Relaxed structures from a DFT study of the fcc Cu(111) / 1 atomic plane of bcc Ta(110) / fcc Cu(111) junction

They can include metastable forms and reference structures, such as a clean host or a free molecule. Learned potentials proposed many of the starting structures, and made any amorphous part.

The stack (Cu137Ta10), relaxed in r2SCAN under constraints:
147
Lattice="8.7011 0 0 2.3078 8.8977 0 0 0 35" pbc="T T F"
Cu 0.999 0.366 6.5
Cu 5.349 0.366 6.5
Cu 3.193 1.637 6.5
Cu 7.543 1.637 6.5
Cu 1.036 2.908 6.5
Cu 5.387 2.908 6.5
Cu 3.231 4.179 6.5
Cu 7.581 4.179 6.5
Cu 5.425 5.45 6.5
Cu 9.775 5.45 6.5
Cu 3.268 6.721 6.5
Cu 7.619 6.721 6.5
Cu 5.463 7.993 6.5
Cu 9.813 7.993 6.5
Cu 3.884 0.348 8.565
Cu 8.234 0.348 8.565
Cu 1.727 1.619 8.565
Cu 6.078 1.619 8.565
Cu 3.922 2.89 8.565
Cu 8.272 2.89 8.565
Cu 1.765 4.161 8.565
Cu 6.116 4.161 8.565
Cu 3.959 5.432 8.565
Cu 8.31 5.432 8.565
Cu 1.803 6.703 8.565
Cu 6.154 6.703 8.565
Cu 3.997 7.975 8.565
Cu 8.348 7.975 8.565
Cu 2.409 0.335 10.613
Cu 4.625 1.593 10.64
Cu 8.956 1.602 10.641
Cu 2.44 2.848 10.607
Cu 6.827 2.878 10.645
Cu 4.653 4.114 10.613
Cu 9.008 4.158 10.647
Cu 2.491 5.399 10.594
Cu 6.85 5.425 10.613
Cu 4.685 6.688 10.561
Cu 9.06 6.706 10.629
Cu 2.529 7.984 10.613
Cu 6.895 7.968 10.611
Cu 6.768 0.335 10.651
Cu 3.128 4.069 12.626
Cu 5.309 5.432 12.596
Cu 3.19 6.671 12.566
Cu 5.41 7.924 12.605
Cu 0.967 0.337 12.749
Cu 7.483 1.541 12.74
Cu 3.15 1.574 12.673
Cu 5.387 2.829 12.715
Cu 0.928 2.856 12.714
Cu 7.533 4.219 12.714
Cu 9.745 5.474 12.716
Cu 7.623 6.696 12.657
Cu 5.317 0.281 12.774
Cu 9.828 7.971 12.763
Cu 5.88 4.336 14.635
Cu 3.535 5.35 14.604
Cu 6.236 6.673 14.622
Cu 3.904 7.732 14.624
Cu 3.7 0.198 14.705
Cu 3.919 2.856 14.705
Cu 7.834 2.867 14.717
Cu 1.263 4.213 14.742
Cu 1.717 1.677 14.829
Cu 8.556 7.657 14.825
Cu 8.277 0.329 15.011
Cu 5.92 1.27 15.061
Ta 8.033 5.216 16.334
Ta 1.872 6.777 16.413
Ta 2.761 4.112 16.836
Ta 4.874 5.947 16.817
Ta 9.05 2.526 16.921
Ta 6.011 3.231 16.895
Ta 6.994 7.792 16.921
Ta 3.836 8.742 16.948
Ta 3.76 1.52 16.969
Ta 7.076 0.52 17.528
Cu 9.12 6.849 18.686
Cu 9.324 4.385 18.824
Cu 6.964 5.558 18.798
Cu 2.782 5.674 18.947
Cu 4.812 4.293 19.023
Cu 2.661 2.957 19.134
Cu 7.287 3.008 19.094
Cu 4.982 7.038 19.132
Cu 2.577 8.042 19.07
Cu 2.77 0.523 19.227
Cu 0.54 1.536 19.208
Cu 5.103 1.824 19.171
Cu 7.285 8.321 19.327
Cu 9.964 5.623 20.997
Cu 1.187 3.064 21.116
Cu 3.397 4.352 21.114
Cu 7.793 4.362 21.066
Cu 5.616 5.609 21.088
Cu 7.812 6.821 21.102
Cu 3.45 6.873 21.131
Cu 9.917 8.136 21.067
Cu 1.199 0.443 21.227
Cu 3.414 1.818 21.216
Cu 7.727 1.753 21.165
Cu 5.62 3.12 21.166
Cu 5.561 0.581 21.299
Cu 5.69 8.147 21.261
Cu 8.403 0.488 23.211
Cu 1.901 1.789 23.212
Cu 4.115 3.079 23.217
Cu 8.454 3.058 23.198
Cu 1.95 4.328 23.181
Cu 6.322 4.345 23.203
Cu 4.154 5.592 23.193
Cu 8.517 5.582 23.177
Cu 6.357 6.844 23.221
Cu 1.983 6.856 23.171
Cu 8.533 8.112 23.22
Cu 4.063 0.52 23.269
Cu 6.273 1.812 23.252
Cu 4.182 8.113 23.253
Cu 2.612 0.492 25.269
Cu 6.962 0.492 25.269
Cu 4.806 1.763 25.269
Cu 9.156 1.763 25.269
Cu 2.65 3.034 25.269
Cu 7 3.034 25.269
Cu 4.844 4.305 25.269
Cu 9.194 4.305 25.269
Cu 2.687 5.576 25.269
Cu 7.038 5.576 25.269
Cu 4.882 6.847 25.269
Cu 9.232 6.847 25.269
Cu 2.725 8.118 25.269
Cu 7.076 8.118 25.269
Cu 1.146 0.474 27.334
Cu 5.497 0.474 27.334
Cu 3.341 1.745 27.334
Cu 7.691 1.745 27.334
Cu 1.184 3.016 27.334
Cu 5.535 3.016 27.334
Cu 3.378 4.287 27.334
Cu 7.729 4.287 27.334
Cu 5.573 5.558 27.334
Cu 9.923 5.558 27.334
Cu 3.416 6.829 27.334
Cu 7.767 6.829 27.334
Cu 5.61 8.101 27.334
Cu 9.961 8.101 27.334

One of the parted halves (Cu70Ta10), relaxed in r2SCAN with the first 28 atoms held:
80
Lattice="8.7011 0 0 2.3078 8.8977 0 0 0 35" pbc="T T F"
Cu 2.976 0.09 6.5
Cu 7.327 0.09 6.5
Cu 0.82 1.361 6.5
Cu 5.17 1.361 6.5
Cu 3.014 2.632 6.5
Cu 7.365 2.632 6.5
Cu 5.208 3.903 6.5
Cu 9.559 3.903 6.5
Cu 3.052 5.174 6.5
Cu 7.402 5.174 6.5
Cu 5.246 6.445 6.5
Cu 9.597 6.445 6.5
Cu 3.09 7.716 6.5
Cu 7.44 7.716 6.5
Cu 1.511 0.072 8.565
Cu 5.861 0.072 8.565
Cu 3.705 1.343 8.565
Cu 8.056 1.343 8.565
Cu 1.549 2.614 8.565
Cu 5.899 2.614 8.565
Cu 3.743 3.885 8.565
Cu 8.093 3.885 8.565
Cu 1.587 5.156 8.565
Cu 5.937 5.156 8.565
Cu 3.781 6.427 8.565
Cu 8.131 6.427 8.565
Cu 5.975 7.699 8.565
Cu 10.326 7.699 8.565
Cu 0.062 0.045 10.623
Cu 4.399 0.052 10.627
Cu 2.261 1.33 10.641
Cu 6.602 1.307 10.6
Cu 4.452 2.602 10.618
Cu 8.808 2.588 10.605
Cu 2.303 3.88 10.621
Cu 6.646 3.853 10.608
Cu 8.838 5.135 10.607
Cu 4.486 5.151 10.638
Cu 2.338 6.424 10.632
Cu 6.662 6.398 10.624
Cu 8.863 7.664 10.602
Cu 4.521 7.692 10.664
Cu 7.344 2.513 12.647
Cu 0.78 1.263 12.68
Cu 5.145 1.316 12.663
Cu 3.004 2.609 12.689
Cu 9.528 3.825 12.655
Cu 5.201 3.877 12.672
Cu 7.371 5.083 12.66
Cu 3.013 5.156 12.712
Cu 9.571 6.361 12.673
Cu 7.39 7.635 12.659
Cu 9.589 8.871 12.656
Cu 2.961 0.068 12.763
Cu 5.204 6.418 12.753
Cu 3.053 7.673 12.78
Cu 5.813 0.028 14.669
Cu 1.514 2.477 14.684
Cu 5.92 2.639 14.724
Cu 8.059 3.716 14.709
Cu 3.794 3.965 14.736
Cu 8.132 6.331 14.669
Cu 7.993 1.125 14.767
Cu 1.516 4.959 14.831
Cu 5.995 5.226 14.819
Cu 1.558 0.039 14.918
Cu 3.768 1.456 14.854
Cu 3.756 6.425 14.927
Cu 10.248 7.524 14.868
Cu 6.028 7.742 14.864
Ta 8.737 2.272 16.946
Ta 2.663 3.148 16.916
Ta 6.046 1.28 16.972
Ta 5.331 4.01 16.996
Ta 8.078 5.007 16.976
Ta 8.21 7.594 16.991
Ta 3.195 0.355 17.142
Ta 2.243 5.917 17.137
Ta 2.525 8.459 17.142
Ta 5.209 6.707 17.156

One of the parted halves (Cu70), relaxed in r2SCAN with the first 28 atoms held:
70
Lattice="8.7011 0 0 2.3078 8.8977 0 0 0 35" pbc="T T F"
Cu 3.98 1.095 25.546
Cu 8.33 1.095 25.546
Cu 1.823 2.366 25.546
Cu 6.174 2.366 25.546
Cu 4.018 3.637 25.546
Cu 8.368 3.637 25.546
Cu 1.861 4.908 25.546
Cu 6.212 4.908 25.546
Cu 4.055 6.179 25.546
Cu 8.406 6.179 25.546
Cu 6.25 7.45 25.546
Cu 10.6 7.45 25.546
Cu 4.093 8.721 25.546
Cu 8.444 8.721 25.546
Cu 2.514 1.077 27.611
Cu 6.865 1.077 27.611
Cu 4.709 2.348 27.611
Cu 9.059 2.348 27.611
Cu 2.552 3.619 27.611
Cu 6.903 3.619 27.611
Cu 4.746 4.89 27.611
Cu 9.097 4.89 27.611
Cu 2.59 6.161 27.611
Cu 6.941 6.161 27.611
Cu 4.784 7.432 27.611
Cu 9.135 7.432 27.611
Cu 2.628 8.703 27.611
Cu 6.979 8.703 27.611
Cu 4.036 1.144 19.383
Cu 8.386 1.145 19.387
Cu 1.879 2.415 19.384
Cu 6.229 2.415 19.385
Cu 4.072 3.686 19.383
Cu 8.423 3.686 19.386
Cu 1.917 4.958 19.384
Cu 6.267 4.958 19.387
Cu 4.111 6.229 19.384
Cu 8.461 6.228 19.384
Cu 1.954 7.5 19.384
Cu 6.306 7.5 19.386
Cu 4.148 8.771 19.386
Cu 8.5 8.771 19.384
Cu 2.567 1.132 21.429
Cu 6.917 1.132 21.429
Cu 4.761 2.403 21.428
Cu 9.112 2.403 21.429
Cu 2.605 3.674 21.428
Cu 6.955 3.674 21.429
Cu 4.798 4.945 21.429
Cu 9.15 4.945 21.429
Cu 2.642 6.217 21.429
Cu 6.994 6.216 21.43
Cu 4.837 7.487 21.429
Cu 9.187 7.488 21.429
Cu 2.68 8.758 21.43
Cu 7.031 8.759 21.429
Cu 1.098 1.113 23.488
Cu 5.448 1.113 23.488
Cu 3.292 2.384 23.487
Cu 7.643 2.384 23.487
Cu 1.136 3.655 23.488
Cu 5.487 3.655 23.487
Cu 3.33 4.926 23.488
Cu 7.681 4.926 23.488
Cu 5.524 6.197 23.488
Cu 9.875 6.197 23.488
Cu 3.368 7.468 23.488
Cu 7.719 7.469 23.488
Cu 5.562 8.739 23.487
Cu 9.912 8.739 23.488
